Crystal record: KRhGeS4 (Imma)

KRhGeS4 was derived from AgRhGeS4 (Imma; itself a constructed crystal) by replacing Ag by K.

We optimised the atoms and lattice with plane-wave r2SCAN in VASP, keeping the symmetry. We then ran the hybrid HSE06 (VASP) on the result. For comparison we relaxed it with PBEsol (VASP).

Computing times, on virtual CPUs of a shared AMD EPYC server
Method | k-points | One run
r2SCAN (VASP) | 5×5×5 | not given
PBEsol (VASP) | 5×5×5 | not given
SCAN (GPAW) | 5×5×5 | 21 min on 8 CPUs
LC-ωPBE (VASP) | 2×2×2 | not given
HSE06 (VASP) | 2×2×2 | not given
One run is the wall time to compute the 14-atom cell from scratch, at fixed geometry with those k-points, plus any analysis of its bands, orbitals and charges, which differs between methods. Semilocal runs correct the energies, forces and stresses of LC-ωPBE (VASP) and HSE06 (VASP) for a coarse k-mesh, and a single run's time leaves them out.

The cell's proportions changed by 22% as it relaxed. A machine-learned potential finds that this structure, once disturbed, distorts and gains at least 55 meV per atom. The formation energy's elemental references include the S8 molecule. Optical values are for the mean permittivity over polarisations, from direct transitions, broadened by 0.1 eV or more, and lack excitons, local fields and phonons. They have a k-mesh of their own (8×8×8), which can leave them a few per cent off. For HSE06 they come from the transitions of r2SCAN, all moved by the difference between the direct gaps, which can jump by a few tenths of an eV where that gap changes its k-point or its bands. The onset of absorption is not the band gap. In tests on known crystals, it was typically 23% too low in PBEsol and 8% too low in r2SCAN, but 9% too high with the hybrid HSE06. In tests on transparent crystals, the index at 589 nm was typically 11% too high in PBEsol and 6% too high in r2SCAN, and 3 or 4% off with the hybrid HSE06. The HSE06 k-mesh is coarse, which can put its gap about 0.05 eV off.

{"space_group": "Imma (No. 74)", "abc_angstrom": [7.433, 8.367, 9.542], "angles": [90, 90, 90], "sites": [["S", "8i", 0.2219, 0.75, 0.0015], ["S", "8h", 0, 0.5751, 0.2458], ["Ge", "4a", 0, 0, 0], ["Rh", "4d", 0.25, 0.25, 0.75], ["K", "4e", 0, 0.25, 0.2876]]}

Property | r2SCAN | HSE06 | PBEsol
Band gap (eV) | 0.54 | 1.15 | 0.35
Formation energy (eV/atom) | −0.544 | n/a | −0.505
Volume per atom (Å³) | 21.19 | n/a | 20.78
Onset of strong absorption (10 per μm), in eV | 1.77 | 2.15 | 1.59
Reflectance at 589 nm (%) | 36.2 | 32.6 | 39.3

In r2SCAN the gap is indirect; the valence edge is mainly S p and Rh d; the conduction edge is mainly S p and Ge s. LC-ωPBE typically makes a semiconductor's gap 4.5 eV too wide. The hybrid LC-ωPBE in the program VASP disagrees on the band gap, giving 5.57 eV.

At 0 K, the machine-learned potential MACE-MPA-0 finds it unstable, with imaginary vibration at the zone centre (down to 112i cm⁻¹).